Relaxed point defects in AlIn7As8 (P-42m)

Each is one defect in a periodic cell, named by the atoms that it adds and removes. Nearby atoms may have rearranged, and its site needn't be the most stable one. Unless it was free, the lattice is the bulk crystal's, which may come from another functional.

One As vacancy (Al4As31In28, charge -3), relaxed in r2SCAN+rVV10:
63
Lattice="-12.0543 0 0 0 -12.0543 0 -6.0272 -6.0272 12.0514" pbc="T T T"
Al -12.034 -12.042 0.017
Al -6.008 -12.023 0.028
As -10.575 -4.615 1.338
As -10.614 -10.609 1.446
As -7.473 -7.459 1.433
As -1.435 -7.45 1.391
As -4.586 -4.59 1.396
As -7.45 -1.429 1.411
As -1.432 -1.423 1.431
As -4.616 -10.562 1.465
In -12.043 -3.074 2.892
In -9.002 -12.057 3.002
In -3.019 -12.028 2.981
In -12.085 -9.012 2.988
In -9.073 -6.047 2.996
In -3.043 -6.044 2.957
In -6.015 -3.029 2.96
In -6.13 -9.071 3.062
As -10.515 -13.67 4.424
As -4.555 -13.535 4.511
As -13.508 -10.606 4.53
As -4.508 -7.588 4.524
As -13.574 -4.524 4.485
As -7.52 -4.539 4.511
As -10.513 -7.604 4.555
As -7.762 -10.44 4.67
In -15.019 -14.995 6.017
In -6.141 -12.03 6.032
In -11.587 -11.844 6.037
In -12.07 -6.073 6.03
In -9.002 -15.062 6.058
In -14.995 -9.067 6.059
In -6.089 -6.131 6.066
In -9.843 -9.466 6.457
As -13.41 -13.441 7.47
As -7.729 -7.729 7.492
As -4.516 -4.509 7.531
As -7.661 -13.466 7.645
As -4.527 -10.543 7.56
As -13.487 -7.609 7.647
As -10.536 -4.532 7.571
In -9.459 -11.693 8.828
In -11.553 -9.141 8.882
In -6.047 -15.012 9.024
In -12.054 -15.04 9.087
In -14.978 -12.02 9.057
In -6.089 -9.042 9.095
In -8.987 -6.057 9.1
In -15.055 -6.043 9.052
As -13.325 -10.554 10.519
As -13.494 -16.644 10.632
As -7.426 -16.621 10.636
As -16.61 -13.468 10.588
As -10.607 -13.446 10.599
As -7.52 -10.681 10.577
As -16.657 -7.453 10.619
As -10.592 -7.409 10.695
In -15.08 -15.064 12.047
In -9.063 -15.039 12.016
Al -12.062 -12.075 12.032
Al -6.031 -12.038 11.992
In -14.993 -9.043 11.955
In -8.99 -9.038 12.023

One As vacancy (Al4As31In28, charge +1), relaxed in r2SCAN+rVV10:
63
Lattice="-12.0543 0 0 0 -12.0543 0 -6.0272 -6.0272 12.0514" pbc="T T T"
Al -12.011 -6.008 0.039
Al -6.037 -5.989 0
In -3.051 -2.977 0.008
In -3.038 -9.059 0.054
As -10.614 -10.608 1.405
As -7.475 -7.449 1.403
As -1.438 -7.441 1.411
As -10.533 -4.564 1.411
As -4.599 -4.576 1.419
As -7.456 -1.427 1.402
As -1.441 -1.412 1.404
As -4.674 -10.621 1.454
In -3.031 -12.052 2.941
In -9.009 -12.016 2.945
In -12.021 -8.994 2.938
In -12.043 -2.993 2.922
In -6.147 -9.034 3.043
In -9.022 -6.044 2.999
In -3.023 -6.015 2.951
In -6.032 -3.003 2.96
As -10.499 -13.552 4.479
As -4.536 -13.535 4.498
As -13.601 -10.463 4.453
As -4.536 -7.535 4.481
As -13.572 -4.48 4.462
As -7.544 -4.493 4.511
As -7.749 -10.465 4.646
As -10.507 -7.598 4.552
In -12.173 -12.11 5.859
In -3.027 -15.054 6.008
In -6.065 -11.983 5.982
In -3.041 -9.008 6.044
In -6.084 -6.071 6.021
In -12.077 -6.038 5.957
In -9.078 -3.04 6.053
In -9.502 -9.257 6.418
As -7.519 -13.576 7.527
As -13.525 -7.563 7.542
As -7.652 -7.613 7.527
As -10.547 -4.566 7.55
As -4.517 -4.544 7.549
As -13.554 -13.535 7.569
As -4.525 -10.538 7.555
In -11.783 -9.131 8.795
In -12.037 -15.099 9.042
In -6.029 -8.997 9.046
In -5.989 -15.073 9.107
In -15.053 -12.008 9.104
In -15.03 -6.042 9.092
In -8.993 -6.022 9.11
In -8.774 -12.292 9.377
As -13.344 -10.568 10.496
As -13.481 -16.626 10.622
As -16.629 -13.456 10.635
As -16.645 -7.454 10.617
As -10.621 -7.484 10.564
As -7.46 -16.618 10.658
As -10.666 -13.51 10.651
As -7.404 -10.544 10.699
Al -18.067 -18.069 12.048
In -15.069 -15.063 12.037
In -14.993 -9.028 11.961
Al -12.064 -6.044 12.015

One As vacancy (Al4As31In28, charge -1), loosely relaxed in r2SCAN+rVV10:
63
Lattice="-12.0543 0 0 0 -12.0543 0 -6.0272 -6.0272 12.0514" pbc="T T T"
Al -12.048 -12.039 0.02
Al -12.039 -5.99 0.077
As -4.615 -10.62 1.309
As -10.624 -10.604 1.439
As -7.462 -7.458 1.385
As -4.597 -4.585 1.384
As -7.468 -1.426 1.426
As -1.444 -1.443 1.388
As -1.42 -7.46 1.452
As -10.569 -4.562 1.516
In -3.019 -12.028 2.892
In -6.08 -9.073 2.934
In -3.017 -6 2.944
In -6.031 -3.035 2.947
In -9.066 -12.059 3.008
In -12.009 -8.998 3.039
In -12.039 -2.905 3.044
In -9.045 -6.122 3.055
As -4.466 -13.587 4.444
As -4.579 -7.512 4.443
As -13.63 -10.497 4.464
As -13.514 -4.54 4.492
As -7.586 -4.477 4.512
As -7.576 -10.552 4.556
As -10.653 -13.343 4.681
As -10.365 -7.783 4.72
In -9.095 -14.997 6.029
In -5.99 -12.1 5.987
In -3.083 -8.995 5.99
In -11.985 -6.114 5.986
In -6.107 -6.049 6.019
In -15.03 -3.029 6.006
In -12.119 -11.611 6.339
In -9.096 -9.607 6.598
As -7.498 -13.588 7.55
As -13.604 -7.527 7.516
As -4.528 -4.52 7.545
As -13.572 -13.521 7.559
As -4.534 -10.533 7.557
As -7.593 -7.596 7.59
As -10.552 -4.514 7.551
In -12.074 -9.387 8.625
In -8.934 -11.732 8.778
In -6.043 -15.091 9.112
In -12.024 -15.011 9.075
In -15.122 -12.08 9.114
In -5.998 -9.004 9.139
In -9.087 -6.058 9.11
In -15.047 -6.006 9.081
As -10.729 -7.654 10.43
As -10.531 -13.308 10.453
As -7.495 -16.665 10.649
As -13.461 -16.62 10.613
As -13.473 -10.628 10.57
As -16.686 -13.494 10.678
As -7.41 -10.612 10.669
As -16.607 -7.428 10.662
In -15.07 -15.082 12.044
In -9.052 -14.967 11.972
Al -12.034 -12.057 11.988
In -15.026 -9.055 12.045
In -9.062 -9.032 11.977
Al -12.06 -6.111 11.955

One As vacancy (Al4As31In28, charge -2, atomic moments summing to 0.5 μB), relaxed in r2SCAN+rVV10:
63
Lattice="-12.0543 0 0 0 -12.0543 0 -6.0272 -6.0272 12.0514" pbc="T T T"
Al -12.033 -12.037 0.004
Al -6.043 -6.06 0.01
In -2.964 -2.986 0.007
As -10.61 -10.608 1.43
As -4.615 -10.577 1.42
As -7.48 -7.468 1.447
As -1.444 -7.444 1.388
As -10.586 -4.607 1.395
As -4.584 -4.59 1.403
As -7.447 -1.446 1.391
As -1.419 -1.41 1.445
In -12.048 -3.049 2.938
In -8.996 -12.068 2.955
In -3.041 -12.037 2.957
In -6.076 -9.053 3.024
In -12.068 -8.992 2.956
In -9.055 -6.043 3.016
In -3.031 -6.029 2.964
In -6.018 -3.034 2.959
As -10.522 -13.601 4.447
As -4.541 -13.551 4.51
As -13.586 -10.523 4.464
As -4.511 -7.558 4.531
As -13.558 -4.538 4.512
As -7.542 -4.503 4.533
As -7.659 -10.5 4.582
As -10.504 -7.619 4.56
In -11.75 -11.769 5.928
In -15.02 -15.014 6.026
In -6.107 -12.051 6.043
In -12.055 -6.098 6.05
In -9.026 -15.017 6.074
In -15.013 -9.03 6.081
In -6.124 -6.126 6.061
In -9.666 -9.591 6.247
As -13.41 -13.406 7.461
As -7.769 -7.759 7.479
As -4.531 -4.516 7.544
As -4.528 -10.537 7.561
As -10.536 -4.522 7.563
As -7.699 -13.401 7.664
As -13.415 -7.68 7.674
In -6.079 -14.996 9.036
In -9.387 -11.602 8.991
In -11.578 -9.331 8.99
In -15.02 -6.062 9.042
In -12.041 -15.016 9.064
In -15.006 -12.029 9.064
In -6.089 -9.031 9.081
In -9.016 -6.071 9.084
As -13.482 -16.627 10.606
As -7.445 -16.64 10.617
As -16.622 -13.475 10.599
As -10.611 -13.434 10.604
As -13.397 -10.601 10.589
As -7.463 -10.628 10.65
As -16.655 -7.449 10.605
As -10.602 -7.453 10.662
Al -12.047 -18.068 12.041
In -15.072 -15.071 12.036
In -9.053 -15.041 12.001
Al -18.065 -12.045 12.03
In -15.036 -9.045 11.983

One Al vacancy (Al3As32In28, charge -3), loosely relaxed in r2SCAN+rVV10:
63
Lattice="-12.0543 0 0 0 -12.0543 0 -6.0272 -6.0272 12.0514" pbc="T T T"
Al -12.052 -6.028 0.003
Al -6.028 -0.004 0.002
In -9.083 -9.078 0.068
In -2.976 -2.97 0.068
As -10.749 -10.718 1.225
As -1.337 -1.305 1.227
As -4.571 -10.622 1.406
As -7.459 -7.456 1.417
As -1.435 -7.486 1.405
As -10.627 -4.555 1.397
As -4.599 -4.594 1.417
As -7.499 -1.43 1.398
In -2.955 -12.154 2.877
In -9.116 -11.948 2.858
In -11.955 -9.1 2.874
In -6.012 -9.053 2.945
In -9.054 -5.999 2.937
In -3.003 -6.044 2.943
In -6.055 -3 2.94
In -12.164 -2.94 2.86
As -10.551 -13.559 4.431
As -13.567 -10.541 4.442
As -4.521 -13.564 4.486
As -7.548 -10.547 4.483
As -10.544 -7.534 4.484
As -4.518 -7.538 4.5
As -13.565 -4.508 4.483
As -7.546 -4.51 4.504
In -9.071 -15.035 6.009
In -12.057 -12.053 5.98
In -6.035 -12.056 6.029
In -15.046 -9.062 6.01
In -9.022 -9.018 6.026
In -12.051 -6.018 6.026
In -3.041 -3.036 6.028
In -6.032 -6.024 6.06
As -13.567 -13.57 7.543
As -10.541 -10.544 7.545
As -7.533 -13.586 7.576
As -4.52 -10.531 7.563
As -13.574 -7.534 7.561
As -7.543 -7.542 7.596
As -10.521 -4.52 7.574
As -4.515 -4.514 7.6
In -12.065 -15.079 9.1
In -15.075 -12.065 9.092
In -9.028 -12.042 9.101
In -12.043 -9.032 9.094
In -6.116 -15.157 9.194
In -5.937 -8.967 9.172
In -15.138 -6.12 9.171
In -8.951 -5.937 9.19
As -13.506 -16.654 10.637
As -16.652 -13.5 10.632
As -10.608 -13.5 10.643
As -13.492 -10.617 10.636
As -7.454 -10.602 10.639
As -10.608 -7.454 10.632
As -7.259 -16.851 10.848
As -16.827 -7.281 10.797
In -15.148 -8.961 11.929
In -8.956 -15.157 11.952
Al -12.05 -12.058 12.049

One In vacancy (Al4As32In27, charge -3), loosely relaxed in r2SCAN+rVV10:
63
Lattice="-12.0543 0 0 0 -12.0543 0 -6.0272 -6.0272 12.0514" pbc="T T T"
Al -12.05 -12.059 0.023
Al -6.019 -12.052 0.013
Al -12.053 -6.035 0.015
As -10.618 -10.619 1.431
As -4.554 -10.633 1.438
As -7.462 -7.468 1.408
As -1.419 -7.5 1.439
As -10.629 -4.569 1.429
As -4.586 -4.592 1.41
As -7.483 -1.425 1.427
As -1.437 -1.437 1.43
In -9.128 -12.141 3.041
In -6.029 -9.056 2.965
In -9.048 -6.033 2.958
In -2.995 -6.024 2.965
In -6.021 -3.005 2.959
In -11.969 -2.923 3.043
In -2.9 -11.972 3.065
In -12.135 -9.154 3.067
As -4.49 -13.569 4.487
As -7.565 -10.545 4.493
As -10.539 -7.563 4.488
As -4.477 -7.576 4.509
As -13.564 -4.488 4.494
As -7.571 -4.483 4.505
As -10.813 -13.293 4.689
As -13.273 -10.835 4.747
In -9.169 -14.942 5.914
In -14.939 -9.174 5.934
In -6.026 -12.058 6.021
In -12.052 -6.03 6.021
In -6.026 -6.028 6.011
In -14.985 -14.983 6.106
In -9.124 -9.124 6.104
As -13.366 -13.344 7.329
As -10.762 -10.742 7.332
As -7.583 -13.558 7.544
As -10.551 -4.472 7.545
As -4.484 -10.548 7.555
As -13.561 -7.574 7.553
As -7.553 -7.551 7.553
As -4.503 -4.501 7.554
In -12.161 -14.975 8.991
In -14.983 -12.154 9.001
In -9.128 -11.945 8.993
In -11.953 -9.123 9.003
In -6.049 -15.05 9.073
In -6.012 -9.055 9.079
In -15.048 -6.041 9.076
In -9.054 -6.003 9.074
As -13.47 -16.636 10.623
As -7.458 -16.647 10.64
As -16.639 -13.476 10.62
As -10.63 -13.477 10.594
As -13.477 -10.631 10.606
As -7.469 -10.637 10.625
As -16.644 -7.461 10.634
As -10.631 -7.467 10.621
In -15.085 -15.086 12.042
In -9.062 -15.046 12.027
Al -12.05 -12.059 12.034
In -15.046 -9.063 12.029
In -9.024 -9.025 12.042

One In vacancy (Al4As32In27, charge -2, atomic moments summing to 0.6 μB), loosely relaxed in r2SCAN+rVV10:
63
Lattice="-12.0543 0 0 0 -12.0543 0 -6.0272 -6.0272 12.0514" pbc="T T T"
Al -12.051 -12.057 0.016
Al -6.016 -12.055 0.01
Al -12.051 -6.038 0.01
As -10.62 -10.622 1.432
As -4.551 -10.634 1.438
As -7.463 -7.47 1.413
As -1.418 -7.504 1.439
As -10.633 -4.568 1.428
As -4.582 -4.591 1.413
As -7.483 -1.422 1.428
As -1.434 -1.434 1.431
In -9.046 -6.031 2.95
In -9.135 -12.148 3.035
In -6.024 -9.056 2.957
In -2.996 -6.029 2.957
In -6.023 -3.01 2.951
In -11.962 -2.915 3.037
In -2.888 -11.962 3.059
In -12.145 -9.167 3.06
As -4.499 -13.548 4.477
As -7.561 -10.557 4.485
As -10.561 -7.555 4.477
As -4.475 -7.578 4.51
As -13.552 -4.492 4.486
As -7.568 -4.488 4.506
As -10.818 -13.287 4.709
As -13.264 -10.845 4.776
In -9.165 -14.945 5.904
In -14.939 -9.172 5.931
In -15.002 -14.992 6.042
In -6.028 -12.054 6.031
In -9.117 -9.109 6.04
In -12.056 -6.028 6.032
In -6.023 -6.032 6.002
As -13.398 -13.375 7.366
As -10.734 -10.711 7.367
As -7.581 -13.568 7.539
As -10.541 -4.474 7.54
As -4.488 -10.539 7.552
As -13.57 -7.569 7.552
As -7.562 -7.562 7.553
As -4.493 -4.491 7.555
In -12.125 -14.988 9.008
In -14.993 -12.117 9.02
In -9.117 -11.982 9.007
In -11.988 -9.111 9.021
In -6.049 -15.05 9.071
In -6.015 -9.058 9.081
In -15.047 -6.038 9.08
In -9.054 -6.003 9.069
As -13.471 -16.631 10.624
As -7.459 -16.647 10.635
As -16.634 -13.484 10.619
As -10.624 -13.482 10.613
As -13.483 -10.622 10.629
As -7.475 -10.637 10.624
As -16.649 -7.457 10.628
As -10.622 -7.471 10.619
In -15.083 -15.086 12.047
In -9.054 -15.053 12.032
Al -12.049 -12.059 12.041
In -15.058 -9.05 12.037
In -9.022 -9.027 12.046

One interstitial As atom (Al4As33In28, charge +1), relaxed in r2SCAN+rVV10:
65
Lattice="-12.0543 0 0 0 -12.0543 0 -6.0272 -6.0272 12.0514" pbc="T T T"
Al -0.104 -5.952 0.009
In -9.043 -3.061 0.003
In -2.972 -2.962 0.039
Al -5.996 -0.153 0.015
As -8.478 -10.243 0.772
As -4.618 -10.664 1.376
As -1.445 -7.49 1.393
As -10.662 -4.589 1.422
As -4.504 -4.503 1.449
As -10.707 -10.961 1.503
As -7.492 -1.523 1.456
As -1.446 -1.423 1.473
As -7.236 -7.017 1.631
In -6.175 -9.144 2.846
In -12.009 -9.065 2.886
In -3.049 -12.036 2.978
In -3.053 -6.093 2.956
In -12.126 -3.068 2.985
In -6.053 -3.067 3.004
In -9.11 -12.317 3.133
In -9.11 -5.873 3.109
As -4.613 -7.611 4.403
As -4.53 -13.586 4.492
As -7.619 -10.613 4.488
As -13.545 -10.533 4.456
As -10.544 -7.571 4.484
As -13.619 -4.582 4.504
As -10.647 -13.735 4.646
As -7.584 -4.445 4.639
In -3.015 -8.991 5.93
In -12.113 -12.075 6.039
In -6.056 -12.087 6.003
In -9.064 -9.085 6.033
In -6.054 -6.095 5.995
In -12.066 -6.046 6.027
In -3.043 -3.046 6.016
In -9.099 -15.088 6.234
As -4.562 -10.471 7.436
As -13.58 -7.568 7.537
As -7.592 -7.553 7.549
As -4.542 -4.565 7.532
As -13.641 -13.583 7.577
As -7.531 -13.554 7.629
As -10.576 -10.579 7.551
As -10.656 -4.544 7.686
In -15.101 -11.918 8.956
In -6.093 -9.095 9.043
In -15.168 -6.138 9.041
In -6.047 -15.166 9.085
In -9.085 -12.066 9.111
In -12.065 -9.059 9.072
In -9.078 -6.062 9.113
In -12.175 -15.036 9.194
As -16.843 -13.252 10.437
As -13.521 -16.881 10.639
As -7.476 -16.701 10.649
As -13.497 -10.628 10.61
As -7.542 -10.591 10.634
As -16.683 -7.58 10.604
As -10.607 -7.543 10.631
As -10.646 -13.497 10.677
In -9.049 -15.104 12.045
In -15.021 -13.938 12.037
Al -11.917 -11.881 12.034
Al -6.077 -6.178 11.979

One interstitial As atom (Al4As33In28, charge -1), loosely relaxed in r2SCAN+rVV10:
65
Lattice="-12.0543 0 0 0 -12.0543 0 -6.0272 -6.0272 12.0514" pbc="T T T"
Al -5.987 -12.059 0.02
Al -12.018 -6.084 0.003
In -9.009 -2.995 0.003
Al -12.058 -12.065 0.065
In -8.937 -8.963 0.057
As -2.307 -0.98 0.506
As -10.536 -10.529 1.373
As -1.415 -7.472 1.438
As -10.575 -4.633 1.38
As -7.46 -1.41 1.44
As -4.618 -10.549 1.451
As -7.432 -7.375 1.454
As -4.628 -4.677 1.489
As -12.585 -12.908 2.354
In -9.083 -12.051 2.982
In -3.037 -12.037 2.979
In -12.028 -9.063 2.978
In -6.05 -8.992 2.97
In -3.005 -6.094 3.007
In -9.039 -6.014 3.006
In -6.034 -3.003 2.962
In -11.928 -3.199 3.069
As -4.489 -13.586 4.497
As -7.552 -10.511 4.488
As -10.534 -7.539 4.525
As -13.565 -4.575 4.545
As -7.515 -4.513 4.525
As -10.42 -13.651 4.61
As -13.607 -10.454 4.564
As -4.53 -7.551 4.551
In -15.025 -15.06 6.049
In -12.031 -12.057 5.96
In -5.97 -11.981 5.979
In -8.905 -15.071 6.148
In -9.012 -9.022 6.064
In -15.022 -8.944 6.115
In -11.995 -6.012 6.092
In -6.008 -6.012 6.073
As -10.547 -10.539 7.543
As -13.529 -13.545 7.561
As -7.43 -13.486 7.561
As -4.485 -10.5 7.577
As -7.536 -7.516 7.615
As -13.583 -7.425 7.634
As -10.454 -4.516 7.623
As -4.491 -4.48 7.588
In -12.09 -9.034 9.033
In -12.029 -15.072 9.088
In -5.964 -14.977 9.103
In -9.046 -12.078 9.054
In -15.035 -12.024 9.09
In -6.026 -9.039 9.123
In -15.089 -5.959 9.2
In -9.006 -6.037 9.233
As -7.364 -16.558 10.628
As -10.604 -13.486 10.638
As -7.415 -10.723 10.598
As -13.459 -10.602 10.64
As -10.688 -7.53 10.619
As -13.445 -16.608 10.685
As -16.555 -13.47 10.652
As -16.664 -7.463 10.685
In -9.015 -15.07 12.049
Al -12.038 -12.056 12.048
In -9.13 -9.324 11.976

One interstitial As atom (Al4As33In28, charge -3), relaxed in r2SCAN+rVV10:
65
Lattice="-12.0543 0 0 0 -12.0543 0 -6.0272 -6.0272 12.0514" pbc="T T T"
In -3 -9.06 0.025
Al -12.06 -6.019 0.016
In -9.026 -3.031 0.024
Al -6.003 -0.022 0.007
In -9.032 -9.02 0.189
As -10.912 -10.883 1.072
As -7.179 -7.17 1.108
As -4.639 -10.588 1.443
As -1.392 -7.496 1.446
As -4.483 -4.495 1.448
As -7.498 -1.386 1.436
As -10.581 -4.641 1.452
As -1.521 -1.547 1.457
As -9.086 -9.002 2.813
In -9.121 -11.82 2.868
In -11.824 -9.074 2.905
In -6.265 -8.987 2.894
In -9.006 -6.258 2.922
In -3.007 -12.019 2.955
In -2.996 -6.058 2.976
In -12.028 -3.051 2.987
In -6.065 -3.011 2.953
As -10.524 -13.508 4.448
As -4.475 -13.605 4.471
As -13.486 -10.514 4.452
As -4.577 -7.564 4.454
As -7.562 -4.587 4.455
As -13.595 -4.502 4.535
As -7.375 -10.731 4.692
As -10.805 -7.28 4.749
In -9.082 -9.01 5.824
In -12.064 -12.076 6.04
In -2.998 -9.032 5.957
In -6.008 -6.019 6.042
In -9.041 -3.015 5.957
In -15.076 -15.066 6.058
In -5.885 -12.197 6.147
In -12.215 -5.869 6.302
As -10.517 -10.516 7.495
As -7.573 -7.567 7.488
As -7.461 -13.698 7.572
As -13.575 -13.567 7.614
As -4.385 -10.611 7.561
As -13.729 -7.503 7.646
As -4.515 -4.512 7.619
As -10.582 -4.343 7.635
In -8.95 -12.058 8.949
In -6.021 -9.123 8.942
In -12.064 -9.003 8.991
In -9.09 -6.016 8.979
In -6.023 -15.134 9.228
In -12.069 -14.982 9.245
In -15.012 -12.056 9.215
In -15.145 -6.008 9.251
As -7.556 -16.746 10.618
As -10.458 -13.418 10.585
As -7.437 -10.636 10.576
As -13.4 -10.537 10.62
As -16.715 -7.623 10.583
As -10.626 -7.455 10.574
As -13.508 -16.619 10.732
As -16.628 -13.506 10.71
Al -11.765 -11.845 11.921
Al -6.238 -6.322 11.919
In -9.028 -9.044 11.973

One interstitial As atom (Al4As33In28, charge +2, atomic moments summing to 0.5 μB), loosely relaxed in r2SCAN+rVV10:
65
Lattice="-12.0543 0 0 0 -12.0543 0 -6.0272 -6.0272 12.0514" pbc="T T T"
In -2.991 -9.052 0.007
Al -12.043 -6.062 0.026
Al -6.004 -6.036 0.02
In -3.013 -3.04 0.002
As -10.64 -10.595 1.386
As -4.583 -10.649 1.404
As -7.488 -7.455 1.389
As -1.435 -7.476 1.436
As -10.58 -4.605 1.393
As -4.578 -4.604 1.426
As -7.412 -1.506 1.372
As -1.448 -1.431 1.397
In -9.024 -12.082 2.761
In -5.93 -8.943 2.842
In -12.155 -3.118 2.846
In -3.018 -12.076 2.952
In -12.051 -9.052 2.961
In -9.018 -6.017 2.955
In -3.005 -6.038 2.963
In -6.006 -3.044 2.971
As -10.587 -13.636 4.482
As -4.498 -13.589 4.484
As -13.605 -10.521 4.467
As -7.469 -10.516 4.485
As -10.567 -7.504 4.459
As -4.514 -7.534 4.508
As -13.576 -4.525 4.512
As -7.524 -4.531 4.495
As -9.317 -11.773 5.705
In -3.025 -9.044 6.036
In -9.031 -8.839 6.043
In -12.051 -6.019 6.04
In -6.013 -6.016 6.037
In -3.033 -3.036 6.033
In -12.267 -12.074 6.051
In -5.938 -12.082 6.06
In -9.026 -3.092 6.054
As -13.577 -7.535 7.544
As -13.609 -13.635 7.622
As -7.536 -13.575 7.573
As -10.567 -10.521 7.613
As -4.489 -10.536 7.59
As -7.484 -7.514 7.621
As -10.546 -4.536 7.591
As -4.513 -4.52 7.571
In -12.032 -15.089 9.132
In -6.019 -15.083 9.112
In -15.081 -12.071 9.119
In -6.011 -9.072 9.131
In -15.065 -6.025 9.094
In -9.018 -6.008 9.116
In -9.022 -12.071 9.174
In -12.142 -8.946 9.198
As -13.481 -16.669 10.642
As -16.654 -13.502 10.646
As -13.482 -10.663 10.646
As -16.636 -7.463 10.63
As -7.443 -16.649 10.658
As -10.617 -13.509 10.668
As -7.437 -10.633 10.678
As -10.578 -7.447 10.655
In -15.06 -15.081 12.017
In -15.068 -9.058 12.007
Al -18.07 -6.049 12.044
Al -12.044 -6.036 12.044

One interstitial As atom (Al4As33In28, charge -2, atomic moments summing to 0.5 μB), loosely relaxed in r2SCAN+rVV10:
65
Lattice="-12.0543 0 0 0 -12.0543 0 -6.0272 -6.0272 12.0514" pbc="T T T"
In -3.007 -9.05 0.014
In -9.025 -9.035 0.036
Al -0.009 -6.018 0.01
In -9.031 -3.021 0.012
Al -6.006 -0.022 0.003
As -10.888 -10.858 1.12
As -7.217 -7.192 1.143
As -4.625 -10.6 1.426
As -1.414 -7.474 1.431
As -10.604 -4.616 1.431
As -7.484 -1.401 1.424
As -4.469 -4.481 1.49
As -1.542 -1.558 1.493
As -9.068 -9.031 2.61
In -9.098 -11.889 2.862
In -11.888 -9.06 2.875
In -6.194 -8.995 2.871
In -9.025 -6.195 2.885
In -3.031 -12.024 2.98
In -2.977 -6.047 3.007
In -12.034 -3.056 3.008
In -6.059 -2.994 2.977
As -4.51 -13.572 4.513
As -10.52 -13.518 4.458
As -13.5 -10.515 4.45
As -4.565 -7.565 4.46
As -7.568 -4.577 4.451
As -7.416 -10.673 4.641
As -13.558 -4.526 4.573
As -10.729 -7.357 4.678
In -9.066 -9.022 5.894
In -3.02 -15.064 6.041
In -12.057 -12.063 6.03
In -3.006 -9.044 5.968
In -6.024 -6.026 6.029
In -9.037 -3.017 5.969
In -5.948 -12.136 6.166
In -12.14 -5.942 6.286
As -10.524 -10.526 7.52
As -7.562 -7.559 7.518
As -7.492 -13.679 7.587
As -13.573 -13.56 7.591
As -4.404 -10.588 7.581
As -13.701 -7.534 7.638
As -4.523 -4.513 7.591
As -10.549 -4.378 7.634
In -8.982 -12.067 8.995
In -6.015 -9.096 8.988
In -12.062 -9.019 9.027
In -9.063 -6.016 9.026
In -6.024 -15.136 9.197
In -12.062 -14.987 9.193
In -15.003 -12.052 9.194
In -15.146 -6.017 9.196
As -10.518 -13.423 10.621
As -7.443 -10.635 10.583
As -16.712 -7.566 10.617
As -10.622 -7.458 10.589
As -7.524 -16.732 10.651
As -13.485 -16.647 10.67
As -16.644 -13.49 10.672
As -13.405 -10.56 10.652
Al -11.774 -11.827 11.998
In -9.028 -9.049 11.984
Al -6.255 -6.313 11.995

One interstitial In atom (Al4As32In29, charge +3), relaxed in r2SCAN+rVV10:
65
Lattice="-12.0543 0 0 0 -12.0543 0 -6.0272 -6.0272 12.0514" pbc="T T T"
Al -6.027 -6.012 0.014
Al -0.018 -6.03 0.013
In -3.032 -3.006 0
As -10.65 -10.578 1.356
As -4.602 -10.624 1.396
As -7.511 -7.44 1.381
As -1.466 -7.448 1.404
As -10.601 -4.586 1.375
As -4.587 -4.589 1.408
As -7.452 -1.466 1.357
As -1.454 -1.397 1.39
In -9.041 -12.04 2.771
In -5.936 -8.92 2.834
In -12.155 -3.093 2.824
In -3.029 -12.043 2.938
In -12.08 -9.033 2.903
In -9.058 -6.015 2.939
In -6.037 -3.022 2.912
In -3.014 -6.009 2.955
As -4.497 -13.605 4.432
As -13.615 -10.493 4.439
As -10.602 -7.505 4.428
As -7.522 -4.534 4.445
As -10.575 -13.56 4.469
As -7.519 -10.509 4.459
As -4.519 -7.512 4.496
As -13.567 -4.5 4.494
In -5.843 -12.052 6.004
In -12.271 -12.049 6.013
In -9.05 -12.025 6.019
In -3.032 -9.027 6.007
In -9.067 -8.851 5.998
In -12.061 -6.012 6.009
In -6.05 -6.025 6.015
In -9.056 -3.177 6.008
In -3.028 -3.016 6.007
As -13.593 -7.513 7.518
As -4.528 -4.515 7.525
As -13.621 -13.601 7.584
As -7.531 -13.577 7.567
As -10.599 -10.515 7.565
As -4.493 -10.502 7.581
As -7.534 -7.512 7.581
As -10.58 -4.532 7.583
In -12.074 -15.07 9.097
In -15.073 -12.042 9.091
In -6.037 -9.032 9.091
In -15.083 -6.012 9.081
In -9.047 -6.015 9.091
In -5.938 -15.149 9.178
In -12.167 -8.911 9.184
In -9.06 -12.042 9.257
As -13.503 -16.648 10.619
As -7.488 -16.649 10.642
As -16.657 -13.449 10.63
As -13.483 -10.632 10.628
As -16.658 -7.449 10.604
As -10.608 -7.433 10.648
As -10.666 -13.514 10.661
As -7.442 -10.583 10.665
Al -12.071 -18.064 12.034
In -15.071 -15.059 12
In -9.048 -15.06 12.048
In -15.084 -9.031 11.992
Al -6.025 -6.031 12.024
